Relaxed structures: NiZn with Sb on 4 of 10 Zn sites

The cell and atoms relaxed within their starting symmetry. The learned potential PET-MAD chose the sites of any additives.

The crystal (Ni10Sb4Zn6), relaxed in r2SCAN:
{"group": "I4/m", "cell": {"a": 9.341, "c": 6.037}, "sites": [["Ni", "4d", 0, 0.5, 0.25], ["Ni", "16i", 0.096, 0.1962, 0.2556], ["Sb", "8h", 0.1003, 0.7011, 0], ["Zn", "2a", 0, 0, 0], ["Zn", "2b", 0, 0, 0.5], ["Zn", "8h", 0.0995, 0.7078, 0.5]]}
